Relaxed point defects in InGaP2 (I-42d)

Each is one defect in a periodic cell, named by the atoms that it adds and removes. Nearby atoms may have rearranged, and its site needn't be the most stable one. Unless it was free, the lattice is the bulk crystal's, which may come from another functional.

One P vacancy (Ga12In12P23, charge +3), relaxed in r2SCAN+rVV10:
47
Lattice="2.8363 -8.509 -5.6214 2.8363 8.509 -5.6214 8.509 -2.8363 5.6214" pbc="T T T"
In 5.695 -2.851 -8.486
In 5.392 3.092 -8.165
Ga 8.765 -0.32 -8.1
P 4.215 -4.391 -7.062
P 7.051 -1.318 -6.976
P 4.262 1.21 -7.032
Ga 5.946 -5.361 -5.936
In 8.535 -2.885 -5.575
In 2.852 -2.783 -5.641
Ga 5.693 0.015 -5.579
Ga 11.336 -0.016 -5.584
In 8.501 2.831 -5.581
Ga 5.653 5.664 -5.592
P 6.914 -4.284 -4.16
P 12.576 -4.282 -4.183
P 4.403 -1.404 -4.225
P 10.072 -1.418 -4.206
P 6.961 1.411 -4.205
P 4.413 4.229 -4.228
In 2.829 0.019 -2.853
In 8.559 -5.706 -2.833
Ga 5.648 -2.793 -2.825
Ga 11.309 -2.835 -2.82
In 8.514 -0.003 -2.793
Ga 5.711 2.842 -2.841
P 9.911 -9.721 -1.431
P 7.117 -7.208 -1.376
P 4.289 -4.074 -1.378
P 9.909 -4.101 -1.421
P 1.457 -1.576 -1.429
P 7.08 -1.574 -1.419
P 4.286 1.549 -1.448
P 9.949 1.566 -1.414
P 7.095 4.099 -1.41
In 11.055 5.43 -0.275
Ga 8.488 -2.844 -0.033
In 5.719 0.019 -0.01
In 11.335 -0.015 0.001
Ga 8.512 2.809 -0.035
P 9.764 -7.04 1.356
P 7.236 -4.234 1.394
P 4.091 -1.371 1.368
P 9.771 -1.444 1.368
P 7.271 1.41 1.389
Ga 8.538 -0.03 2.749
Ga 8.479 -5.653 2.795
In 5.651 -2.839 2.782

One P vacancy (Ga12In12P23, charge -3), loosely relaxed in r2SCAN+rVV10:
47
Lattice="2.8363 -8.509 -5.6214 2.8363 8.509 -5.6214 8.509 -2.8363 5.6214" pbc="T T T"
In 5.936 2.291 -8.607
In 5.648 -2.818 -8.405
P 7.123 -1.193 -7.087
P 4.307 -4.491 -7.004
P 4.218 1.226 -6.98
In 2.845 -2.95 -5.612
In 8.423 -2.846 -5.633
Ga 5.66 -0.06 -5.625
In 2.846 2.854 -5.624
Ga 5.488 -6.199 -5.471
In 3.048 -8.03 -5.398
P 6.85 -4.378 -4.29
P 12.675 -4.188 -4.27
P 4.399 -1.477 -4.213
P 10.087 -1.458 -4.229
P 6.967 1.404 -4.249
P 4.415 4.287 -4.236
Ga 5.471 -7.987 -2.923
Ga 5.702 2.837 -2.865
In 8.475 -5.669 -2.826
Ga 5.661 -2.948 -2.833
Ga 11.357 -2.893 -2.802
In 2.845 -0.018 -2.815
In 8.525 -0.02 -2.832
P 4.189 -4.202 -1.471
P 4.31 1.568 -1.484
P 9.907 -9.727 -1.439
P 9.936 -4.157 -1.386
P 7.094 -1.626 -1.441
P 9.917 1.587 -1.415
P 7.084 4.147 -1.443
P 7.134 -7.224 -1.34
P 1.356 -1.449 -1.322
Ga 2.841 -2.8 -0.062
In 5.664 -0.019 -0.056
In 5.699 -5.63 -0.009
Ga 8.521 -2.85 -0.005
Ga 8.522 2.908 -0.009
Ga 8.566 -8.467 0.051
P 7.232 1.447 1.349
P 7.229 -4.212 1.436
P 9.768 -1.402 1.397
P 3.971 -1.265 1.381
P 9.884 -7.177 1.552
Ga 8.563 -5.637 2.849
In 5.597 -2.704 2.78
Ga 8.492 0.056 2.797

One P vacancy (Ga12In12P23, charge +1), loosely relaxed in r2SCAN+rVV10:
47
Lattice="2.8363 -8.509 -5.6214 2.8363 8.509 -5.6214 8.509 -2.8363 5.6214" pbc="T T T"
In 5.654 -2.826 -8.501
Ga 8.656 -0.278 -8.228
P 4.193 -4.37 -7.079
P 4.262 1.248 -7.065
P 7.027 -1.317 -6.979
Ga 5.855 -5.407 -5.887
Ga 5.64 5.62 -5.687
In 8.533 -2.856 -5.595
Ga 5.623 0.018 -5.602
Ga 11.343 0.018 -5.602
In 8.461 2.852 -5.628
In 2.982 -8.192 -5.311
P 6.913 -4.265 -4.183
P 12.639 -4.193 -4.24
P 4.369 -1.42 -4.215
P 10.078 -1.423 -4.2
P 6.932 1.406 -4.215
P 4.399 4.239 -4.23
In 2.92 -5.954 -3.087
In 8.52 -5.706 -2.828
Ga 11.334 -2.873 -2.799
Ga 5.609 -2.841 -2.803
In 2.78 -0.015 -2.825
In 8.499 -0.008 -2.809
Ga 5.688 2.847 -2.838
Ga 11.352 2.888 -2.732
P 4.179 -4.217 -1.532
P 9.954 -9.748 -1.369
P 7.067 -7.236 -1.414
P 9.887 -4.113 -1.416
P 7.052 -1.58 -1.418
P 4.254 1.55 -1.443
P 9.925 1.567 -1.407
P 7.085 4.105 -1.411
P 1.379 -1.448 -1.274
In 11.296 -5.661 0.013
Ga 8.48 -2.837 -0.021
In 5.695 0.025 0.003
In 11.363 -0.009 -0.039
Ga 8.549 2.872 -0.025
P 9.787 -7.094 1.447
P 7.245 -4.272 1.39
P 4.107 -1.447 1.357
P 9.768 -1.418 1.365
P 7.267 1.446 1.381
Ga 8.484 -0.028 2.769
In 5.723 -2.845 2.851

One P vacancy (Ga12In12P23, charge -1), relaxed in r2SCAN+rVV10:
47
Lattice="2.8363 -8.509 -5.6214 2.8363 8.509 -5.6214 8.509 -2.8363 5.6214" pbc="T T T"
In 5.623 0.279 -10.863
In 5.601 2.491 -8.778
In 5.678 -2.902 -8.312
P 7.138 -1.075 -7.236
P 4.201 1.264 -7.018
P 4.356 -4.606 -6.826
In 8.484 -2.714 -5.745
Ga 5.681 -0.003 -5.686
In 2.889 -2.912 -5.593
Ga 5.823 -6.03 -5.26
P 10.091 -1.412 -4.253
P 7.003 -4.205 -4.249
P 4.432 -1.423 -4.223
P 6.94 1.411 -4.241
P 4.399 4.249 -4.214
P 12.592 -4.327 -4.136
Ga 5.727 -8.12 -3.264
In 8.556 -5.611 -2.807
Ga 5.666 -2.886 -2.825
Ga 11.321 -2.871 -2.795
In 2.852 -0.015 -2.779
In 8.522 -0.003 -2.844
Ga 5.682 2.828 -2.826
Ga 11.312 2.928 -2.735
P 4.138 -4.245 -1.606
P 7.06 -7.179 -1.491
P 9.897 -9.763 -1.385
P 7.143 -1.63 -1.441
P 4.326 1.524 -1.388
P 9.895 1.585 -1.393
P 7.076 4.119 -1.41
P 9.972 -4.131 -1.347
P 1.332 -1.415 -1.265
In 5.617 -5.646 -0.065
Ga 2.793 -2.879 -0.102
Ga 8.474 -8.433 -0.042
Ga 8.532 -2.859 0.02
In 5.762 -0.061 -0.031
In 11.325 0.012 0.01
Ga 8.481 2.843 0.027
P 4.082 -1.43 1.293
P 9.73 -7.046 1.435
P 7.192 -4.242 1.382
P 9.781 -1.424 1.43
P 7.261 1.395 1.446
In 5.638 -2.797 2.806
Ga 8.549 -0.01 2.886

One Ga vacancy (Ga11In12P24, charge -3), relaxed in r2SCAN+rVV10:
47
Lattice="2.8363 -8.509 -5.6214 2.8363 8.509 -5.6214 8.509 -2.8363 5.6214" pbc="T T T"
In 5.677 -0.005 -11.212
In 5.763 -2.761 -8.383
Ga 8.479 -0.103 -8.408
In 5.585 2.754 -8.358
P 4.265 -4.374 -7.029
P 7 -1.126 -6.942
P 4.328 1.133 -6.92
In 8.43 -2.764 -5.712
In 2.893 2.78 -5.71
Ga 5.669 -5.682 -5.628
Ga 11.316 0.007 -5.623
Ga 5.671 5.631 -5.63
In 2.909 -2.777 -5.527
In 8.437 2.754 -5.522
P 4.553 -1.326 -4.314
P 6.786 1.301 -4.326
P 4.416 -7.092 -4.191
P 6.926 -4.241 -4.221
P 12.594 -4.236 -4.175
P 10.024 -1.408 -4.242
P 4.393 4.238 -4.217
In 2.919 -0.077 -2.879
In 8.433 0.082 -2.887
Ga 5.758 2.799 -2.872
In 8.495 -5.651 -2.796
Ga 5.571 -2.819 -2.843
Ga 11.36 -2.715 -2.779
Ga 11.351 2.821 -2.807
In 8.513 5.655 -2.814
P 9.935 -9.769 -1.406
P 7.067 -7.243 -1.417
P 4.254 -4.161 -1.391
P 9.958 -4.099 -1.409
P 1.422 -1.563 -1.402
P 7.1 -1.589 -1.443
P 4.261 1.581 -1.43
P 9.918 1.568 -1.399
P 7.081 4.115 -1.385
Ga 8.525 -2.83 -0.02
In 5.696 0 -0.042
Ga 8.527 2.864 0.002
P 9.781 -7.098 1.395
P 7.258 -4.262 1.392
P 4.133 -1.429 1.367
P 9.803 -1.421 1.405
P 7.249 1.43 1.408
Ga 8.541 0.005 2.807

One In vacancy (Ga12In11P24, charge -3), relaxed in r2SCAN+rVV10:
47
Lattice="2.8363 -8.509 -5.6214 2.8363 8.509 -5.6214 8.509 -2.8363 5.6214" pbc="T T T"
In 5.591 -2.76 -8.53
P 7.094 -1.259 -7.071
P 4.252 1.261 -7.058
P 4.277 -4.403 -7.048
Ga 5.669 -0.008 -5.65
Ga 5.612 -5.734 -5.572
In 2.842 -2.866 -5.616
In 8.517 -2.819 -5.649
In 2.842 2.82 -5.611
P 4.284 -7.267 -4.417
P 12.735 -4.097 -4.393
P 6.943 -4.252 -4.24
P 4.393 -1.4 -4.202
P 10.1 -1.41 -4.232
P 6.937 1.417 -4.216
P 4.412 4.267 -4.217
Ga 5.633 -8.436 -2.912
In 2.922 -5.775 -2.93
Ga 11.397 -2.922 -2.89
In 8.505 -5.68 -2.812
Ga 5.667 -2.854 -2.82
In 8.533 -0.002 -2.808
Ga 5.667 2.847 -2.801
In 2.743 -0.077 -2.703
P 7.078 -7.25 -1.411
P 4.248 -4.138 -1.426
P 9.931 -4.101 -1.403
P 7.086 -1.576 -1.4
P 4.244 1.568 -1.406
P 9.933 1.582 -1.395
P 7.116 4.108 -1.415
P 10.094 -9.888 -1.235
P 1.268 -1.459 -1.221
Ga 8.575 -8.552 -0.089
Ga 2.789 -2.806 -0.082
In 5.698 -5.657 0.008
Ga 8.508 -2.851 0.024
In 5.646 -0.007 0.027
Ga 8.56 2.897 0.065
P 9.776 -7.12 1.411
P 4.099 -1.465 1.418
P 9.765 -1.42 1.437
P 7.248 1.419 1.396
P 7.258 -4.263 1.457
Ga 8.623 -5.646 2.884
In 5.765 -2.744 2.904
Ga 8.426 -0.037 2.883

One interstitial Ga atom (Ga13In12P24, charge +3), relaxed in r2SCAN+rVV10:
49
Lattice="2.8363 -8.509 -5.6214 2.8363 8.509 -5.6214 8.509 -2.8363 5.6214" pbc="T T T"
In 5.679 -2.832 -8.477
In 5.653 2.838 -8.431
P 4.225 -4.352 -7.065
P 7.047 -1.226 -7.086
P 4.249 1.265 -7.03
Ga 5.531 -5.671 -5.656
In 8.513 -2.628 -5.65
In 2.845 -2.839 -5.576
Ga 5.667 0.017 -5.649
Ga 11.343 0.027 -5.587
In 8.506 2.841 -5.607
In 2.842 8.505 -5.618
Ga 8.513 -5.676 -5.531
P 6.985 -4.28 -4.283
P 4.385 4.26 -4.262
P 4.384 -7.086 -4.213
P 12.607 -4.23 -4.205
P 4.464 -1.429 -4.221
P 10.107 -1.394 -4.186
P 6.955 1.392 -4.245
Ga 5.669 2.831 -2.956
In 2.79 -0.102 -2.866
Ga 5.66 -8.482 -2.833
Ga 11.35 -2.829 -2.802
In 8.519 0.023 -2.819
Ga 5.657 -2.812 -2.748
In 8.521 -5.673 -2.575
P 9.905 -9.761 -1.359
P 7.054 -7.279 -1.374
P 4.267 -4.125 -1.413
P 1.414 -1.582 -1.384
P 7.168 -1.611 -1.427
P 4.276 1.585 -1.405
P 9.957 1.553 -1.426
P 7.061 4.081 -1.408
P 9.969 -4.064 -1.349
Ga 2.841 -2.863 -0.032
In 5.667 -0.205 -0.011
In 11.344 -0.02 -0.016
Ga 8.644 2.836 -0.022
Ga 8.518 -2.847 0.056
P 9.776 -7.075 1.419
P 7.237 -4.27 1.428
P 4.049 -1.455 1.432
P 9.777 -1.394 1.433
P 7.208 1.434 1.352
Ga 8.523 -5.672 2.817
In 5.736 -2.762 2.766
Ga 8.518 -0.054 2.885

One interstitial In atom (Ga12In13P24, charge +3), loosely relaxed in r2SCAN+rVV10:
49
Lattice="2.8363 -8.509 -5.6214 2.8363 8.509 -5.6214 8.509 -2.8363 5.6214" pbc="T T T"
In 5.682 -2.836 -8.471
In 5.651 2.84 -8.427
P 4.235 -4.354 -7.057
P 7.045 -1.22 -7.089
P 4.25 1.264 -7.03
In 8.517 -2.608 -5.652
Ga 5.517 -5.669 -5.641
In 2.847 -2.849 -5.579
Ga 5.661 0.015 -5.649
Ga 11.35 0.025 -5.585
In 8.5 2.846 -5.605
Ga 5.668 5.649 -5.647
In 2.844 8.499 -5.613
In 8.513 -5.671 -5.517
P 6.952 1.388 -4.25
P 4.377 4.262 -4.264
P 4.38 -7.09 -4.204
P 6.924 -4.221 -4.217
P 12.618 -4.232 -4.199
P 4.447 -1.426 -4.227
P 10.114 -1.393 -4.183
Ga 5.668 2.833 -2.972
In 2.753 -0.123 -2.9
Ga 5.666 -8.481 -2.829
Ga 11.357 -2.831 -2.805
In 8.515 0.019 -2.826
Ga 5.618 -2.78 -2.724
In 8.521 -5.668 -2.529
P 4.213 1.541 -1.473
P 7.126 4.128 -1.474
P 9.917 -9.764 -1.353
P 7.051 -7.283 -1.36
P 4.252 -4.119 -1.401
P 1.405 -1.587 -1.386
P 7.162 -1.608 -1.433
P 9.96 1.539 -1.435
P 9.986 -4.059 -1.342
Ga 8.513 -2.851 0.036
In 5.667 -0.21 -0.02
In 11.343 -0.026 -0.014
Ga 8.673 2.835 -0.025
P 9.778 -7.076 1.419
P 7.248 -4.272 1.414
P 4.05 -1.447 1.425
P 9.766 -1.405 1.415
P 7.274 1.386 1.406
In 5.768 -2.733 2.733
Ga 8.519 -5.676 2.816
Ga 8.552 -0.08 2.908

One interstitial In atom (Ga12In13P24, charge +1), relaxed in r2SCAN+rVV10:
49
Lattice="2.8363 -8.509 -5.6214 2.8363 8.509 -5.6214 8.509 -2.8363 5.6214" pbc="T T T"
In 5.867 -2.616 -8.132
P 4.501 1.075 -7.205
P 4.225 -4.414 -7.017
P 7.323 -1.113 -6.843
In 3.046 2.584 -5.934
Ga 5.689 -5.672 -5.643
Ga 11.302 0.005 -5.567
Ga 5.631 5.677 -5.647
In 2.851 8.453 -5.579
In 8.567 -2.833 -5.5
Ga 5.749 0.006 -5.536
P 4.445 -7.099 -4.255
P 4.334 4.258 -4.253
P 12.619 -4.318 -4.194
P 6.916 -4.243 -4.204
P 4.41 -1.408 -4.221
P 6.943 1.478 -4.172
P 10.103 -1.403 -4.115
In 2.914 -5.64 -2.891
Ga 5.588 2.854 -2.859
Ga 5.744 -8.45 -2.831
In 8.501 -5.64 -2.797
Ga 11.364 -2.891 -2.817
Ga 5.649 -2.826 -2.803
In 2.82 0.002 -2.826
In 8.469 -0.002 -2.782
P 6.952 4.198 -1.506
P 7.122 -7.218 -1.389
P 4.238 -4.095 -1.399
P 9.934 -4.089 -1.396
P 1.397 -1.569 -1.436
P 7.067 -1.579 -1.398
P 4.237 1.58 -1.436
P 9.924 1.561 -1.416
P 9.805 -9.893 -1.282
Ga 8.353 2.961 -0.156
In 5.667 -5.664 -0.009
In 11.332 -5.663 0.017
Ga 8.491 -2.844 -0.014
In 5.636 0.001 -0.037
P 9.767 -7.086 1.416
P 7.226 -4.245 1.399
P 4.07 -1.403 1.372
P 9.779 -1.412 1.362
P 7.187 1.424 1.393
In 10.017 1.388 1.393
In 5.629 -2.824 2.749
Ga 8.485 -5.668 2.788
Ga 8.324 -0.154 2.931

P in place of one In atom (Ga12In11P25, charge +2), relaxed in r2SCAN+rVV10:
48
Lattice="2.8363 -8.509 -5.6214 2.8363 8.509 -5.6214 8.509 -2.8363 5.6214" pbc="T T T"
In 5.726 -2.8 -8.451
In 5.604 2.832 -8.454
Ga 8.469 -0.076 -8.443
P 4.252 -4.357 -7.063
P 7.065 -1.268 -6.979
P 4.255 1.267 -7.017
Ga 5.641 -5.68 -5.709
P 2.845 -8.498 -5.621
In 8.453 -2.896 -5.601
Ga 5.641 0.006 -5.588
Ga 11.312 -0.021 -5.563
In 8.492 2.832 -5.641
In 2.852 2.85 -5.624
Ga 5.674 5.699 -5.557
P 4.237 -7.226 -4.37
P 12.79 -4.087 -4.37
P 6.853 -4.317 -4.193
P 4.356 -1.418 -4.192
P 10.03 -1.442 -4.222
P 6.936 1.422 -4.22
P 4.413 4.257 -4.207
In 8.506 -5.678 -2.825
Ga 5.638 -2.831 -2.811
Ga 11.379 -2.768 -2.849
In 8.486 0.001 -2.817
In 2.829 0.055 -2.797
Ga 5.691 2.833 -2.817
Ga 11.271 2.882 -2.802
In 8.542 5.614 -2.784
P 7.086 -7.273 -1.451
P 9.966 -4.101 -1.479
P 4.197 -4.087 -1.434
P 7.084 -1.579 -1.423
P 4.279 1.572 -1.399
P 9.932 1.557 -1.416
P 7.086 4.089 -1.383
P 1.27 -1.388 -1.258
P 10.086 -9.928 -1.249
Ga 8.544 -2.826 -0.064
In 11.327 -5.654 -0.014
In 5.73 0.023 0.003
Ga 8.558 2.844 -0.039
P 7.255 -4.235 1.349
P 9.749 -7.041 1.414
P 4.167 -1.406 1.438
P 9.79 -1.422 1.375
P 7.304 1.434 1.444
Ga 8.585 -0.03 2.815

Ga in place of one P atom (Ga13In12P23, charge -2), relaxed in r2SCAN+rVV10:
48
Lattice="2.8363 -8.509 -5.6214 2.8363 8.509 -5.6214 8.509 -2.8363 5.6214" pbc="T T T"
In 5.665 -2.787 -8.468
P 4.262 -4.362 -7.077
P 7.108 -1.292 -7.001
P 4.236 1.271 -7.008
Ga 5.653 -5.667 -5.652
In 2.87 -8.462 -5.567
In 2.838 -2.855 -5.61
In 8.529 -2.834 -5.592
Ga 5.67 -0.009 -5.637
P 12.567 -4.255 -4.257
Ga 4.48 -7.086 -4.209
P 6.959 -4.24 -4.228
P 4.403 -1.412 -4.209
P 10.11 -1.409 -4.208
P 6.962 1.423 -4.248
P 4.404 4.268 -4.236
In 2.88 -5.708 -2.854
Ga 5.692 2.837 -2.853
Ga 5.68 -8.503 -2.799
In 8.474 -5.689 -2.804
Ga 5.671 -2.855 -2.814
Ga 11.351 -2.851 -2.799
In 2.819 0.001 -2.789
In 8.514 0.001 -2.823
P 4.276 1.606 -1.454
P 9.914 -9.786 -1.424
P 7.126 -7.283 -1.366
P 4.237 -4.079 -1.392
P 9.915 -4.112 -1.4
P 1.383 -1.583 -1.422
P 7.081 -1.559 -1.409
P 9.918 1.575 -1.406
P 7.09 4.104 -1.422
In 5.686 -5.669 -0.052
Ga 8.563 -8.498 0.015
Ga 2.837 -2.807 -0.015
Ga 8.503 -2.83 -0.006
In 5.614 -0.006 -0.003
In 11.334 -0.007 0.007
Ga 8.473 2.823 -0.003
P 9.777 -7.081 1.438
P 7.243 -4.261 1.387
P 4.106 -1.451 1.43
P 9.752 -1.408 1.418
P 7.204 1.406 1.39
Ga 8.508 -5.675 2.788
In 5.688 -2.842 2.793
Ga 8.48 0.016 2.821

In in place of one P atom (Ga12In13P23, charge -2), loosely relaxed in r2SCAN+rVV10:
48
Lattice="2.8363 -8.509 -5.6214 2.8363 8.509 -5.6214 8.509 -2.8363 5.6214" pbc="T T T"
In 5.672 -2.761 -8.497
In 5.638 2.871 -8.385
Ga 8.583 -0.07 -8.33
P 4.265 -4.327 -7.112
P 7.11 -1.326 -6.969
P 4.212 1.261 -6.974
Ga 5.729 -5.582 -5.741
In 2.846 -2.848 -5.61
In 8.559 -2.841 -5.568
Ga 5.676 -0.013 -5.631
P 12.531 -4.268 -4.268
P 6.98 1.421 -4.263
In 4.49 -7.08 -4.211
P 6.981 -4.229 -4.216
P 4.403 -1.408 -4.204
P 10.127 -1.402 -4.194
P 4.403 4.268 -4.242
Ga 5.712 2.838 -2.879
In 8.472 -5.704 -2.797
Ga 5.669 -2.851 -2.814
Ga 11.348 -2.855 -2.792
In 2.813 0.006 -2.787
In 8.516 0 -2.822
P 9.889 -9.778 -1.457
P 4.305 1.61 -1.486
P 4.243 -4.053 -1.366
P 9.91 -4.115 -1.399
P 1.379 -1.601 -1.446
P 7.077 -1.555 -1.411
P 9.914 1.574 -1.404
P 7.091 4.1 -1.427
P 7.157 -7.295 -1.331
In 5.693 -5.672 -0.064
Ga 8.594 -8.506 0.038
Ga 2.827 -2.795 -0.006
Ga 8.501 -2.826 -0.011
In 5.601 -0.01 0
In 11.317 -0.005 0.024
Ga 8.451 2.803 -0.007
In 11.293 5.659 -0.026
P 9.773 -7.058 1.441
P 7.243 -4.26 1.373
P 4.114 -1.469 1.438
P 9.74 -1.41 1.424
P 7.19 1.395 1.389
Ga 8.489 -5.676 2.776
In 5.689 -2.862 2.777
Ga 8.478 0.02 2.817
